Relaxed point defects in NiPt2P6 (Pbca)

Each is one defect in a periodic cell, named by the atoms that it adds and removes. Nearby atoms may have rearranged, and its site needn't be the most stable one. Unless it was free, the lattice is the bulk crystal's, which may come from another functional.

Ni in place of one P atom (Ni33P191Pt64, charge +1), loosely relaxed in r2SCAN:
288
Lattice="0 0 11.3389 0 -11.2965 5.6695 33.8048 0 0" pbc="T T T"
P 33.061 -0.674 1.044
Ni 1.43 -0.137 0.973
P 21.684 -0.617 1.133
P 27.439 -0.611 1.138
Pt 7.009 -0.007 1.074
P 4.785 -0.629 1.691
P 10.528 -0.619 1.699
P 0.774 -3.526 1.773
Pt 21.041 -2.819 1.761
Pt 26.797 -2.818 1.76
Ni 32.433 -2.823 1.78
P 16.122 -0.69 1.773
Ni 18.279 -0.009 1.78
P 18.806 -2.168 2.42
P 24.554 -2.203 2.381
P 30.323 -2.209 2.37
P 1.911 -0.651 3.208
P 1.902 -6.315 3.274
P 7.647 -6.272 3.293
P 13.413 -6.254 3.297
P 14.998 -3.48 3.251
P 3.493 -3.43 3.297
P 9.253 -3.446 3.29
P 7.647 -0.622 3.288
P 13.413 -0.605 3.296
P 33.032 -7.77 3.906
Pt 4.135 -5.656 3.913
Pt 9.882 -5.652 3.914
Ni 15.524 -5.639 3.891
P 17.681 -4.959 3.897
Ni 1.377 -2.81 3.874
Pt 7.015 -2.829 3.913
Pt 12.763 -2.829 3.907
P 33.029 -2.118 3.897
Pt 4.135 -0.007 3.898
Pt 9.882 -0.003 3.911
P 21.683 -7.854 3.97
P 27.437 -7.85 3.974
P 23.275 -5.027 3.97
P 29.025 -5.025 3.971
P 21.683 -2.206 3.97
P 27.436 -2.202 3.973
P 4.762 -7.861 4.543
P 10.525 -7.855 4.537
P 6.372 -5.033 4.539
P 12.12 -5.031 4.535
P 4.782 -2.204 4.532
P 10.528 -2.206 4.536
Ni 18.279 -8.46 4.617
Pt 23.919 -8.468 4.595
Pt 29.678 -8.467 4.6
P 16.118 -7.789 4.617
Pt 21.039 -5.65 4.594
Pt 26.794 -5.642 4.594
Ni 32.435 -5.624 4.619
P 0.78 -4.949 4.599
Ni 18.279 -2.811 4.616
Pt 23.918 -2.821 4.594
Pt 29.675 -2.821 4.592
P 16.118 -2.141 4.616
Pt 21.039 -0.002 4.594
P 20.392 -9.075 5.207
P 26.159 -9.082 5.217
P 31.921 -9.12 5.249
P 18.807 -6.304 5.245
P 24.555 -6.259 5.213
P 30.318 -6.239 5.207
P 31.903 -3.47 5.241
P 20.391 -3.426 5.207
P 26.154 -3.434 5.215
P 18.807 -0.656 5.245
P 24.555 -0.611 5.214
P 30.322 -0.595 5.207
P 3.48 -10.726 6.118
P 9.248 -10.686 6.125
P 14.996 -10.641 6.095
P 1.803 -7.879 6.139
P 7.642 -7.865 6.125
P 13.412 -7.871 6.132
P 3.466 -5.06 6.135
P 9.248 -5.036 6.128
P 14.995 -4.993 6.095
P 1.905 -2.159 6.078
P 7.651 -2.213 6.127
P 13.413 -2.222 6.131
Pt 12.763 -11.295 6.743
P 17.685 -9.156 6.724
Pt 4.101 -8.487 6.748
Pt 9.881 -8.476 6.747
Ni 15.524 -8.485 6.723
P 33.013 -6.31 6.736
Pt 7.009 -5.655 6.747
Ni 1.354 -5.636 6.72
Pt 12.762 -5.648 6.743
P 17.685 -3.507 6.723
Pt 4.133 -2.822 6.739
Pt 9.885 -2.826 6.747
Ni 15.524 -2.837 6.723
P 33.019 -0.678 6.721
Ni 1.368 -0.009 6.69
Pt 7.012 -0.004 6.742
P 23.277 -9.09 6.805
P 29.037 -9.083 6.807
P 21.684 -6.264 6.802
P 27.433 -6.26 6.806
P 23.277 -3.441 6.805
P 29.024 -3.432 6.801
P 21.684 -0.616 6.803
P 27.432 -0.614 6.806
Pt 23.921 -11.293 7.428
Pt 29.683 -11.283 7.427
P 6.356 -9.093 7.364
P 12.119 -9.09 7.367
Pt 21.039 -8.466 7.43
Pt 26.795 -8.465 7.431
Ni 32.416 -8.427 7.443
P 4.768 -6.275 7.363
P 10.527 -6.269 7.371
P 16.122 -6.337 7.443
Ni 18.279 -5.657 7.449
Pt 23.921 -5.646 7.428
Pt 29.67 -5.632 7.434
P 0.767 -3.5 7.416
P 6.368 -3.444 7.369
P 12.121 -3.442 7.368
Pt 21.041 -2.819 7.43
Pt 26.792 -2.818 7.429
Ni 32.427 -2.821 7.448
P 16.122 -0.69 7.443
P 4.781 -0.613 7.357
P 10.529 -0.62 7.369
Ni 18.279 -0.009 7.449
Ni 0.846 -9.224 7.491
P 20.392 -10.69 8.042
P 20.391 -5.042 8.041
P 30.313 -2.212 8.042
P 26.159 -10.671 8.052
P 31.948 -10.613 8.072
P 24.553 -7.852 8.052
P 18.804 -7.816 8.089
P 30.307 -7.847 8.056
P 26.157 -5.023 8.052
P 31.9 -4.971 8.093
P 18.805 -2.169 8.089
P 24.553 -2.202 8.051
P 14.997 -9.127 8.92
P 1.911 -6.293 8.943
P 14.998 -3.48 8.92
P 1.891 -0.653 8.912
P 3.442 -9.084 8.964
P 9.245 -9.093 8.959
P 7.647 -6.272 8.959
P 13.413 -6.254 8.966
P 3.489 -3.433 8.962
P 9.254 -3.445 8.96
P 7.65 -0.623 8.956
P 13.413 -0.605 8.966
Ni 1.373 -2.825 9.547
Ni 15.524 -11.287 9.56
P 23.276 -10.676 9.641
P 29.031 -10.675 9.638
P 17.681 -10.607 9.566
Pt 7.001 -8.478 9.576
Pt 12.759 -8.476 9.577
Ni 1.383 -8.389 9.647
P 21.683 -7.854 9.639
P 27.432 -7.849 9.646
P 33.055 -7.767 9.563
Pt 4.138 -5.654 9.575
Pt 9.883 -5.652 9.583
Ni 15.524 -5.639 9.56
P 17.681 -4.959 9.566
P 23.275 -5.028 9.64
P 29.027 -5.023 9.644
Pt 7.016 -2.829 9.581
Pt 12.764 -2.829 9.577
P 21.683 -2.206 9.64
P 27.434 -2.2 9.642
P 33.029 -2.129 9.566
Pt 4.139 -0.01 9.567
Pt 9.884 -0.004 9.581
P 6.368 -10.68 10.2
P 12.12 -10.68 10.204
P 0.785 -10.581 10.199
P 4.763 -7.86 10.194
P 10.524 -7.856 10.206
P 6.376 -5.033 10.205
P 12.121 -5.031 10.205
P 4.782 -2.211 10.2
P 10.53 -2.206 10.206
Pt 26.795 -11.291 10.264
Ni 32.437 -11.275 10.281
Ni 18.279 -8.46 10.286
Pt 23.918 -8.469 10.264
Pt 29.671 -8.47 10.27
P 16.118 -7.789 10.286
Pt 21.038 -5.65 10.263
Pt 26.795 -5.641 10.266
Ni 32.432 -5.626 10.294
P 0.785 -4.948 10.281
Ni 18.279 -2.812 10.286
Pt 23.918 -2.82 10.264
Pt 29.672 -2.819 10.265
P 16.119 -2.141 10.285
Pt 21.039 -0.002 10.264
P 20.392 -9.075 10.876
P 26.154 -9.084 10.887
P 31.905 -9.125 10.896
P 18.807 -6.304 10.914
P 24.555 -6.259 10.883
P 30.319 -6.243 10.88
P 31.9 -3.464 10.919
P 20.391 -3.426 10.876
P 26.155 -3.432 10.885
P 18.807 -0.656 10.914
P 24.556 -0.61 10.884
P 30.32 -0.595 10.873
P 1.926 -2.245 11.741
P 3.484 -10.701 11.791
P 9.249 -10.685 11.795
P 14.996 -10.641 11.764
P 7.644 -7.863 11.792
P 13.412 -7.871 11.801
P 1.899 -7.797 11.8
P 3.491 -5.061 11.804
P 9.25 -5.038 11.797
P 14.996 -4.992 11.764
P 7.655 -2.215 11.796
P 13.414 -2.222 11.801
Pt 12.763 -11.295 12.413
P 17.685 -9.156 12.393
Pt 4.13 -8.473 12.411
Pt 9.882 -8.476 12.417
Ni 15.524 -8.485 12.392
P 33.021 -6.328 12.402
Ni 1.374 -5.661 12.4
Pt 7.015 -5.655 12.418
Pt 12.763 -5.648 12.413
P 17.685 -3.507 12.392
Pt 4.146 -2.842 12.409
Pt 9.887 -2.827 12.416
Ni 15.525 -2.836 12.392
P 23.275 -9.089 12.475
P 29.025 -9.083 12.476
P 21.683 -6.264 12.472
P 27.434 -6.261 12.477
P 23.277 -3.441 12.474
P 29.029 -3.434 12.473
P 6.368 -9.093 13.038
P 12.12 -9.09 13.037
P 4.784 -6.27 13.04
P 10.528 -6.27 13.041
P 6.379 -3.448 13.039
P 12.122 -3.442 13.038
Pt 23.92 -11.292 13.098
Pt 29.67 -11.286 13.099
P 0.762 -9.179 13.072
Pt 21.039 -8.466 13.099
Pt 26.793 -8.466 13.1
Ni 32.428 -8.48 13.116
P 16.122 -6.337 13.112
Ni 18.279 -5.657 13.119
Pt 23.92 -5.644 13.097
Pt 29.672 -5.636 13.103
P 20.392 -10.69 13.711
P 26.155 -10.672 13.722
P 24.553 -7.85 13.721
P 30.319 -7.863 13.714
P 20.39 -5.042 13.711
P 26.156 -5.023 13.721
P 31.899 -10.634 13.754
P 18.805 -7.816 13.759
P 31.906 -4.983 13.756
P 3.476 -9.08 14.637
P 9.248 -9.094 14.63
P 14.997 -9.128 14.59
Ni 15.524 -11.287 15.229
P 17.681 -10.607 15.235
Ni 1.359 -8.468 15.21
Pt 12.76 -8.476 15.247
P 23.276 -10.675 15.311
P 29.027 -10.673 15.31
Pt 7.005 -8.478 15.251
Pt 26.796 -11.289 15.935
P 6.372 -10.683 15.871
P 12.12 -10.68 15.874
Ni 32.43 -11.275 15.953
P 0.787 -10.603 15.95

Ni in place of one P atom (Ni33P191Pt64, charge -1), loosely relaxed in r2SCAN:
288
Lattice="0 0 11.3389 0 -11.2965 5.6695 33.8048 0 0" pbc="T T T"
Ni 1.436 -0.193 0.954
P 33.076 -0.673 1.051
P 21.686 -0.62 1.135
P 27.448 -0.615 1.136
Pt 7.006 -0.011 1.08
Pt 12.759 -0.002 1.078
P 4.769 -0.638 1.689
P 10.519 -0.622 1.701
P 0.781 -3.542 1.779
Pt 21.041 -2.822 1.762
Pt 26.795 -2.818 1.759
Ni 32.435 -2.828 1.786
P 16.119 -0.692 1.776
Ni 18.278 -0.013 1.783
P 18.806 -2.172 2.422
P 24.557 -2.204 2.384
P 30.332 -2.209 2.375
P 1.887 -0.622 3.176
P 1.893 -6.317 3.273
P 7.636 -6.276 3.299
P 13.406 -6.257 3.302
P 9.246 -3.451 3.292
P 14.994 -3.484 3.254
P 3.478 -3.436 3.29
P 7.635 -0.624 3.296
P 13.406 -0.608 3.301
P 33.031 -7.774 3.902
Pt 4.125 -5.66 3.914
Pt 9.878 -5.657 3.919
Ni 15.521 -5.643 3.894
P 17.68 -4.963 3.9
Ni 1.373 -2.805 3.878
Pt 7.012 -2.835 3.916
Pt 12.76 -2.833 3.913
P 33.034 -2.114 3.897
Pt 4.12 -0.008 3.897
Pt 9.878 -0.009 3.915
P 21.685 -7.858 3.971
P 27.444 -7.853 3.975
P 23.279 -5.032 3.974
P 29.033 -5.027 3.978
P 21.684 -2.21 3.972
P 27.441 -2.203 3.972
P 4.75 -7.867 4.549
P 10.515 -7.862 4.54
P 6.358 -5.036 4.541
P 12.113 -5.035 4.54
P 4.767 -2.21 4.528
P 10.52 -2.213 4.538
Ni 18.278 -8.463 4.62
Pt 23.918 -8.471 4.598
Pt 29.681 -8.468 4.607
P 16.115 -7.794 4.62
Pt 21.039 -5.654 4.595
Pt 26.795 -5.645 4.593
Ni 32.433 -5.626 4.62
P 0.784 -4.954 4.613
Ni 18.278 -2.815 4.619
Pt 23.918 -2.823 4.596
Pt 29.677 -2.821 4.598
P 16.115 -2.145 4.619
Pt 21.038 -0.006 4.595
P 20.393 -9.077 5.207
P 26.163 -9.084 5.217
P 18.807 -6.307 5.247
P 24.559 -6.264 5.217
P 30.328 -6.244 5.213
P 31.912 -3.467 5.246
P 20.392 -3.429 5.207
P 26.16 -3.435 5.213
P 18.807 -0.659 5.247
P 24.559 -0.615 5.218
P 30.329 -0.598 5.214
P 31.932 -9.123 5.26
P 3.461 -10.736 6.12
P 9.239 -10.687 6.128
P 14.991 -10.644 6.098
P 7.629 -7.872 6.135
P 13.405 -7.875 6.137
P 3.464 -5.054 6.131
P 9.236 -5.04 6.131
P 14.991 -4.996 6.099
P 1.896 -2.151 6.081
P 7.638 -2.219 6.131
P 13.406 -2.226 6.137
P 1.777 -7.88 6.155
P 17.683 -9.159 6.726
Ni 15.521 -8.488 6.726
P 33.031 -6.313 6.729
Pt 6.998 -5.662 6.75
Pt 12.759 -5.65 6.748
Ni 1.361 -5.638 6.726
P 17.683 -3.51 6.725
Pt 4.127 -2.828 6.737
Pt 9.88 -2.831 6.75
Ni 15.522 -2.84 6.726
P 33.029 -0.68 6.727
Ni 1.367 -0.005 6.711
Pt 12.758 -0.002 6.747
P 23.28 -9.092 6.808
P 29.048 -9.081 6.815
Pt 4.087 -8.497 6.752
Pt 9.877 -8.48 6.751
P 21.686 -6.268 6.804
P 27.442 -6.264 6.806
P 23.28 -3.444 6.807
P 29.033 -3.433 6.808
P 21.684 -0.62 6.804
P 27.438 -0.617 6.806
Pt 7.004 -0.009 6.75
Pt 23.921 -11.295 7.431
Pt 29.686 -11.283 7.434
P 6.343 -9.106 7.373
P 12.112 -9.094 7.371
Pt 21.039 -8.47 7.431
Pt 26.798 -8.467 7.433
P 4.749 -6.283 7.364
P 10.517 -6.272 7.373
P 16.118 -6.34 7.446
Pt 23.92 -5.65 7.431
Pt 29.676 -5.636 7.439
P 0.775 -3.5 7.425
P 6.358 -3.454 7.371
P 12.114 -3.446 7.373
Pt 21.041 -2.822 7.432
Pt 26.792 -2.82 7.428
P 16.119 -0.692 7.445
P 4.761 -0.622 7.359
P 10.519 -0.623 7.371
Pt 23.917 0.001 7.431
Ni 0.929 -9.308 7.513
Ni 32.44 -8.436 7.454
Ni 18.278 -5.661 7.452
Ni 32.428 -2.817 7.452
Ni 18.278 -0.012 7.452
P 20.393 -10.695 8.042
P 20.392 -5.046 8.042
P 30.322 -2.209 8.048
P 26.166 -10.677 8.05
P 31.948 -10.612 8.068
P 24.558 -7.855 8.055
P 30.33 -7.852 8.063
P 18.804 -7.82 8.091
P 26.163 -5.028 8.05
P 31.913 -4.977 8.092
P 18.805 -2.172 8.091
P 24.556 -2.205 8.054
P 14.992 -9.131 8.923
P 1.903 -6.293 8.941
P 14.994 -3.484 8.923
P 1.874 -0.649 8.933
P 3.416 -9.087 8.962
P 9.237 -9.101 8.962
P 7.634 -6.277 8.964
P 13.406 -6.257 8.972
P 9.243 -3.451 8.962
P 3.48 -3.439 8.955
P 7.636 -0.625 8.964
P 13.406 -0.608 8.971
Ni 1.373 -2.845 9.546
Ni 15.521 -11.29 9.562
P 23.279 -10.68 9.644
P 29.039 -10.676 9.645
P 17.679 -10.611 9.568
Pt 6.997 -8.487 9.583
Pt 12.755 -8.481 9.581
P 21.684 -7.858 9.64
P 27.44 -7.851 9.646
P 33.055 -7.763 9.561
Pt 4.133 -5.659 9.579
Pt 9.878 -5.657 9.585
Ni 15.521 -5.643 9.563
P 17.68 -4.963 9.569
P 23.279 -5.032 9.644
P 29.034 -5.027 9.65
Pt 7.008 -2.835 9.583
Pt 12.76 -2.833 9.582
P 21.684 -2.21 9.641
P 27.439 -2.202 9.642
P 33.038 -2.125 9.568
Pt 4.13 -0.012 9.572
Pt 9.879 -0.008 9.585
Ni 1.372 -8.369 9.654
P 6.351 -10.686 10.208
P 12.112 -10.683 10.208
P 0.781 -10.56 10.19
P 4.748 -7.871 10.195
P 10.514 -7.862 10.208
P 6.365 -5.038 10.211
P 12.113 -5.035 10.209
P 4.768 -2.219 10.2
P 10.521 -2.212 10.207
Pt 26.795 -11.294 10.264
Ni 32.434 -11.273 10.28
Ni 18.277 -8.463 10.289
Pt 23.917 -8.472 10.267
Pt 29.673 -8.47 10.276
P 16.114 -7.794 10.289
Pt 21.038 -5.654 10.265
Pt 26.793 -5.645 10.263
Ni 32.432 -5.628 10.293
P 0.788 -4.948 10.293
Ni 18.278 -2.815 10.288
Pt 23.917 -2.824 10.266
Pt 29.674 -2.818 10.269
P 16.116 -2.145 10.288
Pt 21.038 -0.006 10.265
P 20.393 -9.077 10.876
P 26.159 -9.085 10.886
P 31.912 -9.122 10.903
P 18.807 -6.307 10.916
P 24.558 -6.264 10.887
P 30.326 -6.246 10.886
P 31.912 -3.464 10.922
P 20.392 -3.429 10.877
P 26.16 -3.435 10.884
P 18.806 -0.659 10.916
P 24.558 -0.615 10.887
P 30.329 -0.596 10.882
P 1.921 -2.268 11.73
P 3.47 -10.699 11.79
P 9.238 -10.689 11.797
P 14.991 -10.644 11.767
P 7.632 -7.871 11.8
P 13.405 -7.876 11.806
P 1.887 -7.8 11.804
P 3.486 -5.072 11.807
P 9.244 -5.04 11.799
P 14.991 -4.996 11.768
P 7.643 -2.222 11.8
P 13.407 -2.227 11.807
P 17.682 -9.158 12.396
Pt 4.125 -8.482 12.417
Pt 9.878 -8.481 12.419
Ni 15.52 -8.489 12.396
P 33.022 -6.331 12.405
Ni 1.371 -5.67 12.417
Pt 7.014 -5.66 12.423
Pt 12.759 -5.651 12.418
P 17.684 -3.51 12.395
Pt 4.141 -2.863 12.406
Pt 9.884 -2.83 12.418
Ni 15.522 -2.84 12.395
P 23.278 -9.091 12.478
P 29.03 -9.084 12.482
P 21.685 -6.267 12.473
P 27.438 -6.264 12.475
P 23.281 -3.443 12.477
P 29.036 -3.433 12.479
P 6.356 -9.103 13.046
P 12.112 -9.094 13.042
P 4.777 -6.282 13.044
P 10.519 -6.273 13.044
P 6.371 -3.456 13.045
P 12.116 -3.447 13.042
Pt 29.67 -11.286 13.106
P 0.767 -9.172 13.096
Pt 21.038 -8.469 13.1
Pt 26.791 -8.468 13.101
Ni 32.425 -8.479 13.118
P 16.118 -6.34 13.115
Ni 18.277 -5.661 13.122
Pt 23.918 -5.648 13.101
Pt 29.671 -5.639 13.107
P 20.392 -10.694 13.711
P 26.159 -10.677 13.72
P 24.555 -7.853 13.724
P 30.324 -7.863 13.72
P 20.392 -5.046 13.711
P 26.16 -5.027 13.719
P 31.906 -10.634 13.758
P 18.804 -7.82 13.761
P 31.908 -4.985 13.763
P 3.464 -9.086 14.642
P 9.239 -9.099 14.632
P 14.992 -9.131 14.593
Ni 15.521 -11.29 15.231
P 17.68 -10.611 15.238
Ni 1.354 -8.466 15.222
P 23.278 -10.68 15.314
P 29.032 -10.676 15.319
Pt 7.002 -8.483 15.261
Pt 12.755 -8.481 15.251
Pt 26.792 -11.293 15.934
P 6.358 -10.686 15.879
P 12.113 -10.683 15.878
Ni 32.431 -11.276 15.958
P 0.781 -10.595 16

Pt in place of one P atom (Ni32P191Pt65, charge +1), loosely relaxed in r2SCAN:
288
Lattice="0 0 11.3389 0 -11.2965 5.6695 33.8048 0 0" pbc="T T T"
P 33.043 -0.692 1.038
Ni 1.435 -0.169 0.963
P 21.681 -0.616 1.133
P 27.431 -0.612 1.137
Pt 7.016 -0.009 1.075
Pt 12.767 0.001 1.075
P 4.791 -0.632 1.695
P 10.533 -0.621 1.701
P 0.771 -3.528 1.778
Pt 21.038 -2.818 1.761
Pt 26.792 -2.818 1.76
Ni 32.425 -2.826 1.781
P 16.124 -0.69 1.774
Ni 18.279 -0.009 1.78
P 18.804 -2.168 2.42
P 24.55 -2.203 2.38
P 30.315 -2.212 2.369
P 1.916 -0.671 3.223
P 1.902 -6.303 3.263
P 7.653 -6.272 3.293
P 13.416 -6.255 3.298
P 15.001 -3.48 3.251
P 3.494 -3.43 3.298
P 9.258 -3.446 3.292
P 7.652 -0.623 3.29
P 13.416 -0.606 3.297
P 33.029 -7.773 3.904
Pt 4.137 -5.656 3.914
Pt 9.887 -5.653 3.916
Ni 15.526 -5.639 3.892
P 17.682 -4.958 3.897
Ni 1.377 -2.816 3.88
Pt 7.018 -2.83 3.914
Pt 12.767 -2.829 3.909
P 33.023 -2.121 3.897
Pt 4.138 -0.008 3.902
Pt 9.888 -0.004 3.912
P 21.68 -7.854 3.969
P 27.431 -7.85 3.972
P 23.271 -5.026 3.969
P 29.02 -5.024 3.969
P 21.679 -2.205 3.97
P 27.432 -2.202 3.972
P 4.776 -7.862 4.536
P 10.531 -7.855 4.539
P 6.376 -5.035 4.539
P 12.125 -5.032 4.536
P 4.786 -2.205 4.534
P 10.533 -2.206 4.538
Ni 18.278 -8.46 4.617
Pt 23.914 -8.468 4.595
Pt 29.671 -8.468 4.597
P 16.119 -7.789 4.617
Pt 21.036 -5.649 4.593
Pt 26.79 -5.641 4.594
Ni 32.429 -5.624 4.619
P 0.774 -4.948 4.6
Ni 18.278 -2.811 4.617
Pt 23.914 -2.82 4.593
Pt 29.672 -2.822 4.592
P 16.119 -2.14 4.617
Pt 21.036 -0.002 4.594
P 20.39 -9.074 5.206
P 26.153 -9.082 5.216
P 31.906 -9.123 5.245
P 18.806 -6.304 5.245
P 24.551 -6.258 5.212
P 30.31 -6.241 5.206
P 31.898 -3.47 5.244
P 20.389 -3.426 5.207
P 26.15 -3.434 5.214
P 18.806 -0.656 5.245
P 24.551 -0.611 5.213
P 30.315 -0.597 5.205
P 3.496 -10.735 6.114
P 9.255 -10.686 6.127
P 14.999 -10.641 6.096
P 7.649 -7.865 6.126
P 13.416 -7.871 6.132
P 1.892 -7.797 6.051
P 3.476 -5.052 6.137
P 9.254 -5.038 6.13
P 14.998 -4.993 6.096
P 1.906 -2.163 6.08
P 7.656 -2.213 6.127
P 13.416 -2.223 6.132
P 17.686 -9.156 6.724
Pt 4.12 -8.477 6.742
Pt 9.888 -8.477 6.748
Ni 15.526 -8.485 6.724
P 32.997 -6.299 6.734
Pt 7.014 -5.654 6.748
Ni 1.359 -5.631 6.717
Pt 12.766 -5.648 6.744
P 17.686 -3.507 6.723
Pt 4.136 -2.82 6.741
Pt 9.89 -2.828 6.748
Ni 15.526 -2.837 6.724
P 33.017 -0.678 6.718
Ni 1.372 -0.015 6.696
Pt 7.016 -0.004 6.742
Pt 12.767 0.001 6.744
P 23.272 -9.089 6.804
P 29.027 -9.085 6.804
P 21.681 -6.264 6.802
P 27.428 -6.259 6.806
P 23.273 -3.441 6.804
P 29.019 -3.431 6.8
P 21.68 -0.616 6.802
P 27.428 -0.613 6.806
Pt 23.917 -11.293 7.427
Pt 29.674 -11.287 7.426
Pt 0.868 -9.195 7.414
P 6.367 -9.097 7.367
P 12.125 -9.091 7.369
Pt 21.036 -8.465 7.429
Pt 26.789 -8.464 7.431
P 4.777 -6.27 7.366
P 10.532 -6.271 7.373
P 16.123 -6.338 7.444
Ni 18.278 -5.657 7.449
Pt 23.916 -5.645 7.427
Pt 29.663 -5.63 7.432
P 0.766 -3.498 7.424
P 6.373 -3.444 7.37
P 12.126 -3.443 7.369
Pt 21.038 -2.818 7.43
Pt 26.788 -2.817 7.428
Ni 32.423 -2.821 7.447
P 16.123 -0.69 7.444
P 4.786 -0.614 7.357
P 10.534 -0.621 7.37
Ni 18.279 -0.009 7.45
Ni 32.367 -8.42 7.458
P 20.39 -10.689 8.042
P 20.389 -5.041 8.041
P 30.309 -2.211 8.041
P 26.153 -10.671 8.052
P 31.926 -10.629 8.078
P 24.547 -7.851 8.051
P 18.803 -7.816 8.089
P 30.289 -7.843 8.056
P 26.152 -5.022 8.052
P 31.892 -4.967 8.096
P 18.804 -2.168 8.09
P 24.548 -2.202 8.05
P 15 -9.128 8.921
P 15.001 -3.48 8.921
P 1.899 -0.661 8.903
P 3.458 -9.08 8.973
P 9.251 -9.094 8.961
P 1.914 -6.277 8.953
P 7.654 -6.272 8.96
P 13.416 -6.255 8.967
P 3.494 -3.432 8.964
P 9.259 -3.445 8.961
P 7.656 -0.625 8.956
P 13.417 -0.606 8.967
Ni 1.375 -2.827 9.55
Ni 15.526 -11.287 9.56
P 23.272 -10.676 9.64
P 29.025 -10.676 9.638
P 17.682 -10.606 9.566
Pt 7.007 -8.477 9.578
Pt 12.764 -8.477 9.578
P 21.679 -7.853 9.639
P 27.425 -7.849 9.646
P 33.033 -7.751 9.588
Pt 4.143 -5.651 9.58
Pt 9.889 -5.653 9.585
Ni 15.526 -5.64 9.561
P 17.682 -4.958 9.566
P 23.271 -5.026 9.639
P 29.02 -5.022 9.642
Pt 7.02 -2.83 9.582
Pt 12.767 -2.829 9.578
P 21.679 -2.205 9.639
P 27.429 -2.201 9.641
P 33.024 -2.132 9.563
Pt 4.144 -0.014 9.566
Pt 9.889 -0.005 9.582
Ni 1.386 -8.378 9.673
P 6.373 -10.68 10.201
P 12.125 -10.68 10.205
P 0.785 -10.6 10.227
P 4.774 -7.855 10.201
P 10.53 -7.857 10.208
P 6.382 -5.034 10.206
P 12.125 -5.032 10.207
P 4.788 -2.213 10.203
P 10.535 -2.207 10.207
Pt 26.79 -11.292 10.264
Ni 32.429 -11.277 10.283
Ni 18.278 -8.46 10.286
Pt 23.913 -8.469 10.264
Pt 29.664 -8.471 10.269
P 16.119 -7.789 10.286
Pt 21.035 -5.649 10.263
Pt 26.79 -5.641 10.265
Ni 32.423 -5.621 10.301
P 0.78 -4.946 10.29
Ni 18.278 -2.811 10.286
Pt 23.913 -2.819 10.263
Pt 29.668 -2.819 10.263
P 16.119 -2.141 10.286
Pt 21.036 -0.001 10.264
P 20.39 -9.074 10.876
P 26.149 -9.084 10.887
P 31.895 -9.125 10.907
P 18.805 -6.304 10.915
P 24.55 -6.259 10.882
P 30.31 -6.243 10.88
P 31.895 -3.463 10.922
P 20.389 -3.426 10.876
P 26.15 -3.432 10.884
P 18.806 -0.656 10.915
P 24.551 -0.61 10.883
P 30.313 -0.597 10.872
P 1.926 -2.255 11.735
P 3.488 -10.701 11.794
P 9.256 -10.686 11.796
P 14.999 -10.641 11.765
P 7.651 -7.864 11.793
P 13.416 -7.871 11.802
P 1.9 -7.796 11.801
P 3.494 -5.06 11.805
P 9.255 -5.04 11.799
P 14.998 -4.992 11.765
P 7.659 -2.216 11.796
P 13.417 -2.222 11.802
P 17.686 -9.156 12.393
Pt 4.133 -8.472 12.411
Pt 9.888 -8.477 12.419
Ni 15.526 -8.485 12.393
P 33.016 -6.327 12.403
Ni 1.373 -5.659 12.399
Pt 7.018 -5.657 12.418
Pt 12.767 -5.649 12.414
P 17.686 -3.507 12.393
Pt 4.148 -2.843 12.411
Pt 9.892 -2.829 12.417
Ni 15.526 -2.837 12.393
P 23.271 -9.089 12.474
P 29.019 -9.084 12.475
P 21.68 -6.264 12.471
P 27.429 -6.261 12.476
P 23.273 -3.441 12.473
P 29.023 -3.435 12.471
P 6.373 -9.094 13.038
P 12.125 -9.091 13.038
P 4.786 -6.27 13.042
P 10.534 -6.271 13.042
P 6.383 -3.449 13.04
P 12.127 -3.443 13.039
Pt 23.915 -11.292 13.097
Pt 29.667 -11.285 13.097
P 0.761 -9.179 13.077
Pt 21.036 -8.465 13.099
Pt 26.788 -8.466 13.099
Ni 32.424 -8.481 13.118
P 16.123 -6.338 13.113
Ni 18.278 -5.657 13.119
Pt 23.915 -5.644 13.096
Pt 29.667 -5.637 13.101
P 20.389 -10.689 13.711
P 26.151 -10.672 13.721
P 24.548 -7.85 13.72
P 30.313 -7.863 13.712
P 20.389 -5.041 13.71
P 26.151 -5.024 13.72
P 31.896 -10.635 13.754
P 18.803 -7.816 13.759
P 31.9 -4.985 13.759
P 3.485 -9.083 14.633
P 9.255 -9.094 14.632
P 15 -9.128 14.59
Ni 15.526 -11.287 15.23
P 17.682 -10.606 15.235
Ni 1.37 -8.462 15.202
Pt 12.764 -8.477 15.248
P 23.272 -10.674 15.309
P 29.022 -10.674 15.307
Pt 7.012 -8.478 15.25
Pt 26.791 -11.289 15.934
P 6.379 -10.685 15.871
P 12.125 -10.68 15.875
P 0.783 -10.622 15.933
Ni 32.423 -11.28 15.952
